Relaxed structures from a DFT study of Ta on Hf's site in HfZrO4 (P-1)

They can include metastable forms and reference structures, such as a clean host or a free molecule. Learned potentials proposed many of the starting structures, and made any amorphous part.

A periodic cell (Hf11O48TaZr12, charge +1), relaxed in r2SCAN:
72
Lattice="-6.0065 5.1987 -5.2178 -6.0416 -5.2094 -5.2139 -3.3502 0.0228 10.493" pbc="T T T"
O -8.537 -0.87 -7.026
Zr -10.27 0.207 -6.708
Hf -7.367 -2.382 -6.307
Hf -7.347 2.799 -6.306
O -9.071 1.728 -6.023
O -10.919 -1.283 -5.31
O -6.222 -3.897 -5.054
O -11.394 1.27 -5.089
O -6.251 1.262 -5.108
O -8.11 -1.734 -4.419
O -8.098 3.451 -4.406
Hf -9.831 -2.815 -4.104
Hf -9.818 2.383 -4.119
Zr -12.05 -0.225 -3.667
Zr -6.914 -0.226 -3.702
O -8.646 0.868 -3.414
O -5.288 -1.414 -2.775
O -10.462 -1.355 -2.69
O -5.313 3.849 -2.716
O -5.809 -3.828 -2.513
O -5.812 1.345 -2.482
O -10.955 1.362 -2.459
O -7.604 -0.868 -1.78
O -2.503 -0.881 -1.792
O -7.619 4.33 -1.77
O -12.768 -0.862 -1.74
Zr -14.501 0.213 -1.466
Zr -9.359 0.225 -1.492
Zr -4.222 0.23 -1.502
Hf -6.474 -2.391 -1.057
Hf -6.452 2.81 -1.063
O -8.186 -3.466 -0.765
O -8.179 1.747 -0.774
O -3.026 1.733 -0.79
O -10.021 -1.269 -0.07
O -4.901 -1.277 -0.113
O -5.354 1.287 0.14
O -10.509 1.289 0.153
O -7.217 -1.735 0.833
O -7.208 3.474 0.832
O -12.358 -1.71 0.856
Hf -8.935 -2.811 1.134
Hf -8.925 2.394 1.126
Zr -6.022 -0.215 1.543
Zr -0.907 -0.236 1.534
Zr -11.136 -0.215 1.554
O -12.916 0.948 1.815
O -7.754 0.884 1.835
O -2.615 0.887 1.818
O -7.763 -4.307 1.857
O -4.438 -1.352 2.518
O -9.578 -1.348 2.544
O -9.554 3.858 2.54
O -10.086 -3.848 2.795
O -10.067 1.364 2.768
O -4.925 1.365 2.761
O -6.742 -0.87 3.472
Zr -3.35 0.231 3.735
Zr -8.464 0.235 3.75
Hf -5.573 -2.383 4.16
Hf -5.556 2.828 4.175
O -7.33 -3.423 4.512
O -7.28 1.76 4.464
O -9.103 -1.3 5.171
O -4.057 -1.27 5.153
O -9.135 3.948 5.16
O -4.467 1.296 5.384
O -6.404 -1.751 6.098
Ta -8.042 -2.813 6.369
Hf -8.032 2.408 6.358
Zr -5.139 -0.198 6.796
O -6.859 0.897 7.066

A periodic cell (Hf11O48TaZr12, charge -1, atomic moments summing to 1.5 μB), relaxed in r2SCAN:
72
Lattice="-6.0065 5.1987 -5.2178 -6.0416 -5.2094 -5.2139 -3.3502 0.0228 10.493" pbc="T T T"
O -8.523 -0.868 -7.011
Zr -10.244 0.245 -6.74
Hf -7.361 -2.396 -6.31
Hf -7.335 2.816 -6.294
O -9.046 1.746 -5.995
O -10.933 -1.272 -5.318
O -6.352 -3.912 -5.148
O -11.372 1.288 -5.073
O -6.242 1.267 -5.1
O -8.138 -1.732 -4.432
O -8.072 3.457 -4.388
Hf -9.828 -2.815 -4.131
Hf -9.784 2.382 -4.099
Zr -6.874 -0.278 -3.692
Zr -12.047 -0.218 -3.671
O -8.632 0.859 -3.397
O -10.465 -1.357 -2.704
O -5.265 -1.338 -2.66
O -5.302 3.848 -2.716
O -5.885 -3.863 -2.475
O -5.826 1.366 -2.48
O -10.949 1.356 -2.449
O -12.765 -0.866 -1.75
O -7.63 -0.903 -1.781
O -2.48 -0.855 -1.773
O -7.625 4.325 -1.778
Zr -14.509 0.239 -1.46
Zr -9.354 0.222 -1.49
Zr -4.245 0.213 -1.504
Hf -6.446 2.828 -1.072
Hf -6.451 -2.391 -1.05
O -8.179 -3.473 -0.764
O -8.166 1.737 -0.77
O -3.06 1.76 -0.822
O -10.025 -1.274 -0.086
O -4.889 -1.274 -0.066
O -5.372 1.281 0.136
O -10.491 1.286 0.154
O -7.224 -1.727 0.834
O -7.209 3.481 0.834
O -12.338 -1.758 0.859
Hf -8.951 -2.808 1.122
Hf -8.923 2.392 1.127
Zr -0.863 -0.193 1.519
Zr -11.18 -0.199 1.571
Zr -6.02 -0.221 1.553
O -7.761 -4.301 1.846
O -12.894 0.864 1.844
O -7.751 0.886 1.833
O -2.635 0.883 1.807
O -4.436 -1.357 2.534
O -9.566 -1.347 2.538
O -9.54 3.858 2.54
O -10.089 -3.835 2.751
O -10.054 1.374 2.78
O -4.934 1.361 2.756
O -6.745 -0.872 3.467
Zr -3.341 0.231 3.725
Zr -8.482 0.232 3.758
Hf -5.59 -2.384 4.199
Hf -5.562 2.826 4.171
O -7.322 -3.45 4.489
O -7.281 1.758 4.452
O -4.019 -1.275 5.143
O -9.122 -1.259 5.15
O -9.11 3.939 5.159
O -4.468 1.283 5.361
O -6.355 -1.733 6.092
Ta -8.106 -2.816 6.355
Hf -8.03 2.405 6.362
Zr -5.151 -0.223 6.781
O -6.882 0.881 7.057

A periodic cell (Hf11O48TaZr12, charge -3), relaxed in r2SCAN:
72
Lattice="-6.0065 5.1987 -5.2178 -6.0416 -5.2094 -5.2139 -3.3502 0.0228 10.493" pbc="T T T"
O -8.51 -0.815 -7.022
Zr -10.246 0.266 -6.737
Hf -7.386 -2.366 -6.318
Hf -7.343 2.838 -6.297
O -9.043 1.766 -5.98
O -10.955 -1.249 -5.315
O -6.485 -3.852 -5.188
O -11.372 1.305 -5.059
O -6.237 1.268 -5.125
O -8.182 -1.693 -4.47
O -8.064 3.466 -4.384
Hf -9.814 -2.803 -4.166
Ta -4.838 -2.876 -4.149
Hf -9.761 2.39 -4.088
Zr -12.052 -0.201 -3.66
Zr -6.802 -0.315 -3.649
O -8.649 0.841 -3.398
O -10.471 -1.354 -2.701
O -5.244 3.866 -2.706
O -5.117 -1.424 -2.598
O -5.889 1.419 -2.528
O -5.904 -3.89 -2.443
O -10.97 1.372 -2.442
O -7.595 -0.882 -1.755
O -2.464 -0.817 -1.773
O -7.617 4.336 -1.784
O -12.768 -0.847 -1.739
Zr -9.346 0.23 -1.509
Zr -4.306 0.217 -1.545
Zr -14.534 0.258 -1.422
Hf -6.437 2.847 -1.085
Hf -6.431 -2.389 -1.047
O -3.096 1.805 -0.855
O -8.177 -3.465 -0.759
O -8.159 1.75 -0.764
O -10.02 -1.266 -0.091
O -4.891 -1.266 -0.033
O -10.491 1.304 0.143
O -5.402 1.29 0.129
O -7.234 -1.716 0.842
O -7.219 3.504 0.839
O -12.343 -1.743 0.854
Hf -8.959 -2.803 1.126
Hf -8.922 2.404 1.122
Zr -0.807 -0.158 1.507
Zr -11.184 -0.171 1.576
Zr -6.019 -0.212 1.552
O -7.754 0.9 1.828
O -2.634 0.909 1.809
O -7.76 -4.28 1.858
O -12.867 0.915 1.869
O -9.552 -1.336 2.538
O -4.43 -1.348 2.547
O -9.542 3.867 2.531
O -10.102 -3.816 2.731
O -10.052 1.397 2.77
O -4.937 1.368 2.755
O -6.742 -0.851 3.464
Zr -3.331 0.246 3.707
Zr -8.499 0.245 3.764
Hf -5.608 -2.368 4.209
Hf -5.561 2.84 4.17
O -7.271 1.772 4.44
O -7.36 -3.403 4.479
O -9.086 -1.253 5.145
O -4.025 -1.26 5.143
O -9.123 3.908 5.143
O -4.474 1.29 5.353
O -6.377 -1.743 6.09
Hf -8.046 2.422 6.348
Zr -5.172 -0.228 6.788
O -6.919 0.873 7.026

A periodic cell (Hf11O48TaZr12, charge -2, atomic moments summing to 0.8 μB), relaxed in r2SCAN:
72
Lattice="-6.0065 5.1987 -5.2178 -6.0416 -5.2094 -5.2139 -3.3502 0.0228 10.493" pbc="T T T"
O -8.516 -0.846 -7.013
Zr -10.241 0.242 -6.724
Hf -7.372 -2.394 -6.311
Hf -7.335 2.819 -6.295
O -9.055 1.763 -5.998
O -10.943 -1.272 -5.322
O -6.394 -3.902 -5.162
O -11.375 1.287 -5.062
O -6.242 1.266 -5.114
O -8.152 -1.73 -4.451
O -8.06 3.446 -4.374
Hf -9.818 -2.813 -4.148
Ta -4.787 -2.842 -4.136
Hf -9.774 2.376 -4.09
Zr -6.829 -0.306 -3.672
Zr -12.042 -0.219 -3.665
O -8.646 0.836 -3.409
O -10.466 -1.365 -2.703
O -5.292 3.853 -2.719
O -5.174 -1.378 -2.625
O -5.863 -3.886 -2.451
O -5.846 1.392 -2.496
O -10.958 1.36 -2.441
O -7.607 -0.894 -1.768
O -2.455 -0.833 -1.762
O -7.622 4.328 -1.773
O -12.76 -0.855 -1.741
Zr -14.523 0.24 -1.46
Zr -9.345 0.218 -1.509
Zr -4.273 0.211 -1.52
Hf -6.434 -2.39 -1.055
Hf -6.442 2.828 -1.077
O -8.174 -3.47 -0.767
O -8.165 1.739 -0.772
O -3.075 1.777 -0.84
O -10.023 -1.274 -0.091
O -4.885 -1.277 -0.042
O -10.493 1.287 0.15
O -5.385 1.279 0.14
O -7.228 -1.727 0.838
O -7.213 3.483 0.838
O -12.333 -1.766 0.867
Hf -8.953 -2.809 1.12
Hf -8.923 2.388 1.126
Zr -0.854 -0.185 1.519
Zr -11.189 -0.192 1.567
Zr -6.018 -0.224 1.553
O -7.758 -4.299 1.844
O -12.893 0.873 1.849
O -7.753 0.886 1.832
O -2.632 0.887 1.808
O -4.432 -1.358 2.545
O -9.573 -1.345 2.53
O -9.529 3.851 2.538
O -10.094 -3.827 2.738
O -10.063 1.377 2.77
O -4.933 1.356 2.759
O -6.746 -0.871 3.468
Zr -3.338 0.235 3.725
Zr -8.494 0.235 3.764
Hf -5.601 -2.384 4.207
Hf -5.562 2.825 4.169
O -7.279 1.769 4.443
O -7.348 -3.439 4.488
O -9.1 -1.268 5.137
O -4.024 -1.274 5.147
O -9.112 3.938 5.158
O -4.468 1.282 5.357
O -6.364 -1.742 6.091
Hf -8.04 2.4 6.36
Zr -5.16 -0.229 6.792
O -6.902 0.863 7.036

A periodic cell (Hf11O48TaZr12, atomic moments summing to 0.8 μB), relaxed in r2SCAN:
72
Lattice="-6.0065 5.1987 -5.2178 -6.0416 -5.2094 -5.2139 -3.3502 0.0228 10.493" pbc="T T T"
O -8.533 -0.873 -7.017
Zr -10.257 0.215 -6.71
Hf -7.361 -2.394 -6.304
Hf -7.343 2.803 -6.298
O -9.064 1.737 -6.005
O -10.928 -1.285 -5.313
O -6.291 -3.922 -5.112
O -11.385 1.273 -5.077
O -6.247 1.26 -5.1
O -8.122 -1.736 -4.421
O -8.088 3.455 -4.392
Hf -9.831 -2.818 -4.118
Hf -9.804 2.38 -4.106
Zr -6.892 -0.261 -3.697
Zr -12.053 -0.222 -3.667
O -8.637 0.86 -3.406
O -10.464 -1.356 -2.698
O -5.26 -1.372 -2.717
O -5.314 3.846 -2.718
O -5.822 -3.845 -2.49
O -10.952 1.361 -2.452
O -5.822 1.351 -2.479
O -7.616 -0.889 -1.782
O -2.484 -0.868 -1.783
O -7.619 4.33 -1.773
O -12.761 -0.853 -1.738
Zr -14.511 0.222 -1.464
Zr -9.358 0.222 -1.492
Zr -4.231 0.219 -1.504
Hf -6.459 -2.393 -1.057
Hf -6.452 2.815 -1.065
O -8.179 -3.469 -0.768
O -8.175 1.74 -0.775
O -3.042 1.741 -0.801
O -10.026 -1.269 -0.078
O -4.895 -1.279 -0.09
O -5.364 1.281 0.137
O -10.503 1.287 0.153
O -7.22 -1.732 0.833
O -7.209 3.473 0.837
O -12.352 -1.727 0.857
Hf -8.942 -2.808 1.125
Hf -8.925 2.391 1.126
Zr -6.023 -0.219 1.544
Zr -0.892 -0.219 1.526
Zr -11.165 -0.208 1.561
O -7.766 -4.307 1.85
O -7.755 0.883 1.831
O -2.62 0.884 1.815
O -12.904 0.918 1.851
O -4.437 -1.352 2.526
O -9.579 -1.34 2.536
O -9.541 3.855 2.543
O -10.085 -3.836 2.771
O -10.062 1.368 2.777
O -4.928 1.363 2.756
O -6.744 -0.869 3.463
Zr -3.345 0.234 3.733
Zr -8.47 0.235 3.753
Hf -5.582 -2.376 4.182
Hf -5.559 2.827 4.172
O -7.343 -3.417 4.491
O -7.283 1.763 4.456
O -9.119 -1.274 5.15
O -4.026 -1.272 5.144
O -9.13 3.942 5.161
O -4.467 1.292 5.369
O -6.371 -1.709 6.08
Ta -8.064 -2.815 6.348
Hf -8.031 2.404 6.362
Zr -5.146 -0.212 6.784
O -6.868 0.903 7.07

A periodic cell (Hf11O48TaZr12, charge -3), relaxed in r2SCAN:
72
Lattice="-6.0065 5.1987 -5.2178 -6.0416 -5.2094 -5.2139 -3.3502 0.0228 10.493" pbc="T T T"
Zr -10.315 0.404 -7.073
O -8.478 -0.877 -7.024
Hf -7.349 -2.38 -6.304
Hf -7.335 2.792 -6.287
O -8.994 1.731 -5.993
O -10.948 -1.295 -5.281
O -6.343 -3.894 -5.175
O -11.373 1.303 -5.092
O -6.211 1.257 -5.077
O -8.126 -1.754 -4.402
O -8.046 3.429 -4.397
Hf -9.836 -2.81 -4.14
Hf -9.752 2.356 -4.146
Ta -4.745 -2.998 -3.98
Zr -6.874 -0.284 -3.69
Zr -11.995 -0.222 -3.698
O -8.612 0.859 -3.376
O -10.433 -1.364 -2.683
O -5.284 -1.315 -2.692
O -5.272 3.807 -2.703
O -6.31 -3.719 -2.564
O -5.81 1.353 -2.474
O -10.939 1.324 -2.444
O -12.757 -0.907 -1.775
O -7.617 -0.893 -1.764
O -2.471 -0.857 -1.772
O -7.614 4.315 -1.774
Zr -9.324 0.22 -1.477
Zr -4.226 0.213 -1.502
Zr -14.49 0.228 -1.439
Hf -6.405 2.848 -1.061
Hf -6.422 -2.406 -1.05
O -8.116 1.725 -0.758
O -3.059 1.765 -0.827
O -8.194 -3.493 -0.732
O -9.993 -1.303 -0.072
O -4.846 -1.272 -0.074
O -10.409 1.269 0.143
O -5.368 1.256 0.134
O -12.34 -1.728 0.848
O -7.22 3.498 0.833
O -7.206 -1.729 0.851
Hf -8.92 -2.846 1.132
Hf -8.883 2.373 1.136
Zr -0.814 -0.172 1.52
Zr -11.08 -0.247 1.613
Zr -5.985 -0.249 1.559
O -2.726 0.813 1.768
O -12.563 1.007 1.762
O -7.722 -4.306 1.866
O -7.702 0.874 1.854
O -4.432 -1.4 2.534
O -9.546 3.845 2.521
O -9.456 -1.382 2.575
O -10.071 -3.847 2.75
O -9.961 1.352 2.81
O -4.952 1.365 2.766
O -6.712 -0.903 3.488
Zr -3.325 0.216 3.705
Zr -8.445 0.197 3.796
Hf -5.582 -2.425 4.227
Hf -5.544 2.827 4.181
O -7.285 -3.518 4.538
O -7.246 1.727 4.475
O -4.011 -1.294 5.137
O -9.087 3.915 5.135
O -9.137 -1.277 5.196
O -4.471 1.263 5.371
O -6.359 -1.744 6.104
Hf -8.019 2.4 6.367
Zr -5.148 -0.252 6.774
O -6.853 0.895 7.069

A periodic cell (Hf23O96TaZr24, charge +1), relaxed in r2SCAN:
144
Lattice="4.2063 -10.4216 -5.2528 -4.2767 -10.3946 5.2606 -6.9153 -0.0147 -10.4522" pbc="T T T"
Zr -3.618 -10.671 -14.176
O -2.477 -9.053 -13.001
O -4.317 -11.297 -12.261
O -4.272 -6.094 -12.271
Zr -0.932 -10.215 -11.98
Hf -3.158 -12.822 -11.551
Hf -3.148 -7.618 -11.547
O -4.878 -13.891 -11.269
O -4.856 -8.69 -11.267
O -6.701 -16.944 -10.552
O -6.72 -11.71 -10.567
O -1.587 -11.702 -10.587
O -6.696 -6.498 -10.571
O -6.697 -1.283 -10.572
O -2.058 -9.154 -10.365
O -3.911 -12.172 -9.652
O -3.893 -6.963 -9.659
O -4.001 -17.395 -9.626
Ta -5.638 -18.46 -9.356
Hf -5.632 -13.243 -9.37
Hf -5.615 -8.035 -9.366
Hf -0.483 -8.036 -9.391
Hf -5.595 -2.826 -9.37
Zr -7.864 -15.848 -8.934
Zr -2.733 -15.842 -8.929
Zr -2.72 -10.65 -8.942
Zr -7.846 -10.647 -8.928
Zr -7.825 -5.437 -8.93
Zr -2.701 -5.438 -8.95
O -4.46 -14.759 -8.661
O -4.453 -9.552 -8.659
O 0.684 -9.549 -8.684
O -4.43 -4.338 -8.663
O -6.234 -17.034 -8.005
O -1.133 -11.785 -7.969
O -1.119 -6.574 -7.979
O -6.223 -1.357 -7.954
O -6.267 -11.784 -7.949
O -6.245 -6.576 -7.947
O -6.762 -14.283 -7.714
O -1.644 -14.282 -7.739
O -6.762 -9.058 -7.709
O -1.62 -9.067 -7.74
O -6.732 -3.853 -7.718
O -3.451 -16.5 -7.022
O -8.566 -11.279 -6.997
O -3.438 -11.296 -7.022
O 1.698 -11.302 -7.047
O -8.545 -6.093 -6.999
O -3.425 -6.088 -7.026
Zr -0.033 -10.202 -6.762
Zr -5.171 -15.392 -6.733
Zr -5.166 -10.196 -6.74
Zr -5.152 -4.989 -6.741
Hf -2.284 -18.018 -6.312
Hf -7.399 -12.807 -6.299
Hf -2.264 -12.809 -6.317
Hf -7.378 -7.604 -6.31
Hf -2.255 -7.605 -6.324
O -4.01 -19.093 -6.035
O -9.119 -13.873 -6.01
O -3.988 -13.884 -6.028
O -3.983 -8.672 -6.031
O 1.177 -8.692 -6.047
O -9.129 -8.649 -5.964
O -3.96 -3.466 -6.038
O -0.697 -11.698 -5.35
O -0.681 -6.498 -5.354
O -5.854 -16.896 -5.346
O -0.714 -16.905 -5.345
O -5.83 -11.691 -5.324
O -5.862 -6.494 -5.319
O -6.309 -14.333 -5.098
O -1.176 -14.345 -5.12
O -6.31 -9.134 -5.096
O -1.156 -9.137 -5.123
O -6.275 -3.933 -5.097
O -1.146 -3.932 -5.126
O -3.04 -17.361 -4.418
O -3.018 -12.157 -4.419
O 2.115 -12.165 -4.437
O -8.159 -12.127 -4.402
O 2.139 -6.953 -4.45
O -3.009 -6.949 -4.423
O -2.989 -1.74 -4.431
Hf 0.412 -8.029 -4.154
Hf -4.734 -13.231 -4.125
Hf 0.39 -13.235 -4.149
Hf -4.723 -8.026 -4.128
Hf -4.702 -2.821 -4.132
Zr -1.842 -15.841 -3.71
Zr -6.934 -10.64 -3.7
Zr -1.824 -10.636 -3.712
Zr -1.805 -5.434 -3.714
O -3.574 -14.746 -3.424
O 1.565 -14.748 -3.441
O -8.712 -9.474 -3.439
O -3.559 -9.539 -3.424
O 1.59 -9.537 -3.443
O -3.537 -4.334 -3.427
O -0.257 -16.975 -2.725
O -5.379 -11.761 -2.719
O -0.237 -11.769 -2.734
O -5.358 -6.566 -2.714
O -0.213 -6.566 -2.739
O -0.756 -19.471 -2.475
O -5.878 -14.254 -2.478
O -0.741 -14.263 -2.501
O -5.867 -9.058 -2.48
O -0.723 -9.057 -2.502
O -0.7 -3.855 -2.504
O -2.559 -16.492 -1.786
O -7.688 -11.265 -1.791
O -2.543 -11.285 -1.789
O -2.522 -6.083 -1.792
Zr -4.296 -15.391 -1.501
Zr 0.848 -15.397 -1.527
Zr -4.27 -10.185 -1.499
Zr 0.853 -10.192 -1.524
Zr -4.253 -4.987 -1.504
Zr 0.884 -4.987 -1.53
Hf -1.399 -17.996 -1.085
Hf -6.516 -12.791 -1.065
Hf -1.379 -12.802 -1.087
Hf -1.355 -7.595 -1.085
Hf -1.344 -2.397 -1.091
O -3.098 -13.874 -0.795
O -3.075 -8.669 -0.788
O -3.062 -3.466 -0.797
O -4.942 -11.685 -0.095
O -0.285 -14.353 0.11
O -5.396 -9.122 0.145
O -0.264 -9.135 0.116
O -0.245 -3.924 0.112
O -0.247 -19.51 0.167
O -2.125 -12.147 0.819
O -2.102 -6.941 0.818
Hf -3.847 -13.22 1.102
Hf -3.824 -8.011 1.111
Zr -6.069 -10.622 1.546
O -2.671 -14.738 1.807
O -2.652 -9.519 1.83
O -4.476 -11.755 2.522
Zr -3.383 -10.194 3.726

A periodic cell (Hf23O96TaZr24, charge -1, atomic moments summing to 1.5 μB), relaxed in r2SCAN:
144
Lattice="4.2063 -10.4216 -5.2528 -4.2767 -10.3946 5.2606 -6.9153 -0.0147 -10.4522" pbc="T T T"
Zr -3.579 -10.634 -14.187
O -2.556 -9.091 -12.972
O -4.326 -11.302 -12.259
O -4.311 -6.122 -12.27
Zr -0.91 -10.182 -12.011
Hf -3.154 -12.806 -11.554
Hf -3.125 -7.614 -11.555
O -4.874 -13.884 -11.263
O -4.858 -8.684 -11.261
O -6.726 -16.893 -10.571
O -6.719 -11.697 -10.563
O -1.584 -11.7 -10.582
O -6.7 -6.498 -10.565
O -6.675 -1.304 -10.568
O -2.043 -9.137 -10.354
O -3.903 -12.156 -9.651
O -3.889 -6.957 -9.653
O -3.95 -17.366 -9.637
Ta -5.7 -18.461 -9.366
Hf -5.627 -13.232 -9.36
Hf -5.611 -8.03 -9.364
Hf -0.472 -8.034 -9.38
Hf -5.591 -2.829 -9.365
Zr -7.831 -15.885 -8.922
Zr -2.747 -15.861 -8.94
Zr -7.846 -10.637 -8.919
Zr -2.709 -10.64 -8.946
Zr -7.827 -5.437 -8.925
Zr -2.694 -5.443 -8.938
O -4.465 -14.739 -8.654
O 0.689 -9.557 -8.68
O -4.444 -9.542 -8.658
O -4.429 -4.351 -8.658
O -1.129 -11.776 -7.969
O -1.11 -6.574 -7.96
O -6.235 -16.953 -7.9
O -6.258 -11.765 -7.949
O -6.246 -6.569 -7.947
O -6.218 -1.371 -7.95
O -6.767 -14.252 -7.711
O -1.63 -14.26 -7.731
O -6.754 -9.057 -7.707
O -1.617 -9.061 -7.733
O -6.733 -3.857 -7.713
O -3.435 -16.478 -7.005
O -8.564 -11.29 -7.001
O -3.43 -11.285 -7.02
O 1.7 -11.296 -7.042
O -8.554 -6.09 -7.007
O -3.419 -6.091 -7.018
Zr -0.032 -10.197 -6.759
Zr -5.191 -15.402 -6.733
Zr -5.166 -10.192 -6.735
Zr -5.153 -4.992 -6.736
Hf -2.279 -18.005 -6.314
Hf -7.397 -12.801 -6.296
Hf -2.267 -12.804 -6.316
Hf -7.398 -7.6 -6.277
Hf -2.249 -7.603 -6.314
O 1.142 -8.666 -6.07
O -3.984 -19.078 -6.006
O -9.114 -13.882 -6.007
O -3.985 -13.869 -6.028
O -9.122 -8.674 -5.983
O -3.971 -8.674 -6.027
O -3.95 -3.475 -6.03
O -5.841 -16.895 -5.302
O -0.709 -16.896 -5.347
O -5.826 -11.69 -5.331
O -0.693 -11.694 -5.346
O -5.821 -6.493 -5.327
O -0.689 -6.486 -5.349
O -6.31 -14.34 -5.09
O -1.172 -14.336 -5.118
O -6.293 -9.131 -5.097
O -1.165 -9.138 -5.116
O -6.272 -3.931 -5.101
O -1.134 -3.935 -5.112
O 2.104 -6.941 -4.466
O -3.027 -17.356 -4.406
O -8.142 -12.173 -4.392
O 2.123 -12.161 -4.437
O -3.016 -12.149 -4.412
O -3.003 -6.95 -4.414
O -2.98 -1.751 -4.415
Hf 0.415 -8.026 -4.156
Hf -4.742 -13.223 -4.128
Hf 0.405 -13.227 -4.149
Hf -4.724 -8.024 -4.125
Hf -4.708 -2.818 -4.133
Zr -1.84 -15.832 -3.708
Zr -6.971 -10.625 -3.675
Zr -1.819 -10.634 -3.703
Zr -1.806 -5.432 -3.706
O -3.573 -14.734 -3.423
O 1.566 -14.744 -3.443
O -8.678 -9.557 -3.394
O -3.552 -9.537 -3.422
O 1.571 -9.537 -3.447
O -3.535 -4.331 -3.426
O -0.258 -16.967 -2.737
O -5.358 -11.773 -2.701
O -0.234 -11.769 -2.732
O -5.344 -6.561 -2.713
O -0.223 -6.567 -2.733
O -0.767 -19.46 -2.515
O -5.878 -14.256 -2.471
O -0.743 -14.254 -2.496
O -0.729 -9.055 -2.494
O -5.846 -9.046 -2.471
O -0.702 -3.855 -2.498
O -2.567 -16.472 -1.795
O -7.666 -11.285 -1.752
O -2.538 -11.282 -1.783
O -2.525 -6.077 -1.785
Zr -4.29 -15.384 -1.499
Zr 0.841 -15.388 -1.515
Zr -4.273 -10.187 -1.5
Zr 0.868 -10.184 -1.527
Zr -4.259 -4.977 -1.506
Zr 0.887 -4.987 -1.531
Hf -1.393 -17.997 -1.083
Hf -6.502 -12.794 -1.053
Hf -1.368 -12.796 -1.076
Hf -1.356 -7.593 -1.082
Hf -1.336 -2.388 -1.08
O -3.093 -13.864 -0.79
O -3.076 -8.666 -0.792
O -3.058 -3.461 -0.798
O -4.932 -11.683 -0.086
O -0.387 -19.52 0.072
O -0.276 -14.326 0.123
O -5.395 -9.126 0.136
O -0.265 -9.124 0.122
O -0.246 -3.926 0.117
O -2.123 -12.142 0.824
O -2.107 -6.94 0.818
Hf -3.836 -13.227 1.118
Hf -3.831 -8.012 1.107
Zr -6.058 -10.625 1.55
O -2.668 -14.737 1.817
O -2.656 -9.518 1.822
O -4.477 -11.76 2.529
Zr -3.39 -10.17 3.745
